Relaxed structures: P63/mmc YCuO2(10-10) on Pmc21 InGaN2(110) [wurtzite (10-10)]

2 cells of YCuO2(10-10) on 2 of InGaN2(110), with [1-210] along [1-10]; the film is strained by −4.0% and −4.3% in the plane and +3.6% along its normal. The learned potential PET-MAD placed the film on the substrate, for up to three pairs of terminations. DFT then relaxed up to 6 Å on each side of the interface, with the rest of the substrate held and the rest of the film rigid, and the same atoms of each slab alone.

The interface (24 Cu, 32 Ga, 32 In, 64 N, 48 O and 24 Y atoms), relaxed in r2SCAN+rVV10:
224
Lattice="0 6.7356 0 -10.8993 0 0 0 0 56" pbc="T T F"
N -6.003 2.797 7.625
N -0.553 2.797 7.625
N -6.254 5.939 7.605
N -0.804 5.939 7.605
In -8.043 2.738 7.719
In -2.593 2.738 7.719
Ga -8.029 6.052 7.946
Ga -2.579 6.052 7.946
N -8.984 4.494 8.423
N -3.535 4.494 8.423
In -5.474 0.948 8.454
In -0.024 0.948 8.454
Ga -5.49 4.426 8.455
Ga -0.04 4.426 8.455
N -8.771 0.937 8.61
N -3.321 0.937 8.61
N -5.998 4.467 10.432
N -0.549 4.467 10.432
N -6.225 0.874 10.518
N -0.775 0.874 10.518
Ga -8.153 0.976 10.541
Ga -2.704 0.976 10.541
In -8.166 4.386 10.491
In -2.716 4.386 10.491
In -5.466 2.638 11.428
In -0.016 2.638 11.428
Ga -5.46 6.076 11.412
Ga -0.01 6.076 11.412
N -8.958 6.156 11.357
N -3.508 6.156 11.357
N -8.74 2.582 11.49
N -3.29 2.582 11.49
In -8.173 6.063 13.347
N -6.003 6.12 13.315
In -2.724 6.063 13.347
N -0.553 6.12 13.315
N -6.223 2.545 13.433
N -0.774 2.545 13.433
Ga -8.167 2.631 13.384
Ga -2.717 2.631 13.384
Ga -10.892 1.003 14.314
Ga -5.442 1.003 14.314
N -8.948 1.088 14.265
N -3.499 1.088 14.265
N -8.728 4.249 14.384
N -3.278 4.249 14.384
In -10.898 4.306 14.351
In -5.449 4.306 14.351
In -8.173 0.985 16.248
N -6.003 1.042 16.216
In -2.724 0.985 16.248
N -0.553 1.042 16.216
N -6.223 4.202 16.334
N -0.774 4.202 16.334
Ga -8.167 4.288 16.285
Ga -2.717 4.288 16.285
Ga -10.892 2.66 17.215
N -8.948 2.746 17.166
Ga -5.442 2.66 17.215
N -3.499 2.746 17.166
N -8.728 5.906 17.285
N -3.278 5.906 17.285
In -10.898 5.963 17.252
In -5.449 5.963 17.252
In -8.173 2.642 19.15
In -2.724 2.642 19.15
N -6.003 2.699 19.117
N -0.553 2.699 19.117
Ga -8.167 5.946 19.186
N -6.223 5.86 19.235
Ga -2.717 5.946 19.186
N -0.774 5.86 19.235
Ga -10.892 4.317 20.116
Ga -5.442 4.317 20.116
N -8.948 4.403 20.068
N -3.499 4.403 20.068
N -8.728 0.828 20.186
N -3.278 0.828 20.186
In -10.898 0.885 20.153
In -5.449 0.885 20.153
N -6.003 4.357 22.018
N -0.553 4.357 22.018
N -6.223 0.781 22.136
N -0.774 0.781 22.136
Ga -8.167 0.867 22.087
Ga -2.717 0.867 22.087
In -8.173 4.299 22.051
In -2.724 4.299 22.051
Ga -10.892 5.975 23.018
Ga -5.442 5.975 23.018
N -8.948 6.06 22.969
N -3.499 6.06 22.969
In -10.898 2.542 23.054
N -8.728 2.485 23.087
In -5.449 2.542 23.054
N -3.278 2.485 23.087
N -6.01 6.018 24.911
N -0.552 6.023 24.912
N -6.232 2.441 25.019
N -0.779 2.441 25.025
Ga -8.171 2.526 25.007
Ga -2.723 2.526 24.968
In -8.184 5.987 24.989
In -2.728 5.977 24.953
Ga -10.863 0.909 25.874
Ga -5.46 0.904 25.887
N -3.511 1.004 25.869
N -3.298 4.138 25.935
In -10.861 4.197 25.895
In -5.476 4.197 25.93
N -8.926 1.01 25.96
N -8.706 4.143 26.006
N -0.568 0.962 27.75
N -6.017 0.967 27.77
Ga -2.72 4.193 27.803
In -2.733 0.934 27.858
N -6.226 4.071 27.932
N -0.775 4.097 27.883
In -8.179 0.963 28.048
Ga -8.174 4.193 27.973
In -10.807 5.881 28.628
Ga -10.822 2.548 28.652
Ga -5.395 2.537 28.749
N -3.299 5.799 28.737
In -5.457 5.879 28.703
N -3.458 2.717 28.828
N -8.734 5.797 28.935
N -8.97 2.747 29.003
Cu -2.19 2.639 30.176
Cu -2.145 5.724 30.18
O -5.638 2.375 30.572
O -0.384 2.466 30.616
O -5.63 5.775 30.711
O -0.39 5.715 30.808
Y -9.691 4.097 31.24
Y -10.143 0.739 31.597
Y -4.896 0.726 31.835
Y -4.788 4.071 31.762
O -8.918 2.376 32.384
O -8.901 5.839 32.373
Cu -7.202 2.452 32.791
Cu -7.186 5.741 32.794
O -5.468 2.451 33.177
O -5.459 5.721 33.22
O -3.327 0.731 33.405
O -3.255 4.081 33.408
Cu -1.474 4.084 33.513
Cu -1.575 0.743 33.631
O -10.598 4.101 33.569
O -10.707 0.737 33.726
Y -9.564 5.767 34.65
Y -9.574 2.44 34.663
Y -4.005 2.418 34.784
Y -3.981 5.764 34.776
O -8.538 0.737 35.685
O -8.538 4.104 35.712
Cu -6.761 0.725 35.786
Cu -6.761 4.103 35.797
O -4.973 0.72 35.869
O -4.974 4.093 35.879
O -10.376 2.424 36.791
O -3.008 2.402 36.791
Cu -1.242 2.413 36.801
O -10.376 5.792 36.791
O -3.008 5.77 36.791
Cu -1.242 5.781 36.801
Y -9.415 0.731 37.88
Y -3.965 0.728 37.881
Y -9.415 4.099 37.88
Y -3.965 4.096 37.881
O -8.458 2.406 38.97
Cu -6.691 2.415 38.957
O -4.926 2.422 38.971
O -8.458 5.774 38.97
Cu -6.691 5.783 38.957
O -4.926 5.789 38.971
O -10.376 0.74 39.949
O -3.008 0.719 39.949
O -10.376 4.108 39.949
O -3.008 4.086 39.949
Cu -1.242 0.729 39.959
Cu -1.242 4.097 39.959
Y -9.415 2.415 41.038
Y -3.965 2.412 41.039
Y -9.415 5.782 41.038
Y -3.965 5.78 41.039
O -8.458 0.722 42.128
Cu -6.691 0.731 42.115
O -4.926 0.738 42.129
O -8.458 4.09 42.128
Cu -6.691 4.099 42.115
O -4.926 4.106 42.129
O -10.376 2.424 43.107
O -3.008 2.402 43.107
Cu -1.242 2.413 43.117
O -10.376 5.792 43.107
O -3.008 5.77 43.107
Cu -1.242 5.781 43.117
Y -9.459 0.738 44.203
Y -3.921 0.721 44.205
Y -9.459 4.106 44.203
Y -3.921 4.089 44.205
Cu -6.693 2.415 45.218
Cu -6.693 5.783 45.218
O -8.455 2.422 45.254
O -4.932 2.405 45.252
O -8.455 5.79 45.254
O -4.932 5.773 45.252
Cu -1.246 0.731 46.222
Cu -1.246 4.099 46.222
O -10.377 0.736 46.292
O -3.015 0.721 46.298
O -10.377 4.104 46.292
O -3.015 4.089 46.298
Y -9.232 2.421 47.327
Y -4.157 2.406 47.328
Y -9.232 5.789 47.327
Y -4.157 5.774 47.328
O -8.489 0.736 48.427
Cu -6.691 0.734 48.424
O -4.894 0.723 48.436
O -8.489 4.104 48.427
Cu -6.691 4.102 48.424
O -4.894 4.09 48.436

The strained slab of P63/mmc YCuO2(10-10) alone (24 Cu, 48 O and 24 Y atoms), relaxed in r2SCAN+rVV10:
96
Lattice="0 6.7356 0 -10.8993 0 0 0 0 32" pbc="T T F"
O -10.318 2.444 7.037
O -3.002 2.435 7.041
O -10.318 5.812 7.037
O -3.002 5.802 7.041
Cu -1.21 2.439 7.053
Cu -1.21 5.807 7.053
Y -9.585 0.76 8.14
Y -3.737 0.751 8.142
Y -9.585 4.128 8.14
Y -3.737 4.118 8.142
O -8.427 2.444 9.162
Cu -6.661 2.439 9.22
O -4.895 2.434 9.165
O -8.427 5.812 9.162
Cu -6.661 5.807 9.22
O -4.895 5.802 9.165
O -2.972 0.749 10.217
O -10.349 0.761 10.217
O -10.349 4.129 10.217
O -2.972 4.117 10.217
Cu -1.211 0.755 10.262
Cu -1.211 4.123 10.262
Y -9.329 2.445 11.26
Y -3.991 2.433 11.262
Y -9.329 5.813 11.26
Y -3.991 5.801 11.262
O -4.903 0.748 12.368
O -8.416 0.762 12.366
Cu -6.659 0.755 12.356
O -8.416 4.13 12.366
Cu -6.659 4.123 12.356
O -4.903 4.116 12.368
O -10.344 2.449 13.325
O -2.975 2.428 13.326
Cu -1.209 2.439 13.336
O -10.344 5.817 13.325
O -2.975 5.796 13.326
Cu -1.209 5.806 13.336
Y -9.383 0.756 14.415
Y -3.933 0.754 14.416
Y -9.383 4.124 14.415
Y -3.933 4.121 14.416
O -8.425 2.432 15.505
Cu -6.659 2.44 15.492
O -4.894 2.447 15.506
O -8.425 5.8 15.505
Cu -6.659 5.808 15.492
O -4.894 5.815 15.506
O -2.975 0.744 16.484
O -10.344 0.765 16.483
Cu -1.209 0.755 16.494
O -10.344 4.133 16.483
O -2.975 4.112 16.484
Cu -1.209 4.122 16.494
Y -9.383 2.44 17.573
Y -3.933 2.438 17.574
Y -9.383 5.808 17.573
Y -3.933 5.805 17.574
Cu -6.659 0.756 18.65
Cu -6.659 4.124 18.65
O -8.425 0.748 18.663
O -4.894 0.763 18.664
O -8.425 4.116 18.663
O -4.894 4.131 18.664
O -10.344 2.449 19.642
O -2.975 2.428 19.642
O -10.344 5.817 19.642
O -2.975 5.796 19.642
Cu -1.209 2.439 19.652
Cu -1.209 5.806 19.652
Y -3.889 0.747 20.74
Y -9.426 0.764 20.738
Y -9.426 4.131 20.738
Y -3.889 4.114 20.74
O -8.422 2.447 21.789
Cu -6.66 2.44 21.753
O -4.899 2.43 21.787
O -8.422 5.815 21.789
Cu -6.66 5.808 21.753
O -4.899 5.798 21.787
O -2.982 0.747 22.833
O -10.344 0.762 22.827
Cu -1.213 0.756 22.757
O -10.344 4.13 22.827
O -2.982 4.115 22.833
Cu -1.213 4.124 22.757
Y -9.2 2.446 23.862
Y -4.124 2.432 23.863
Y -9.2 5.814 23.862
Y -4.124 5.8 23.863
O -4.862 0.748 24.971
O -8.457 0.762 24.962
Cu -6.659 0.76 24.959
O -8.457 4.13 24.962
Cu -6.659 4.128 24.959
O -4.862 4.116 24.971
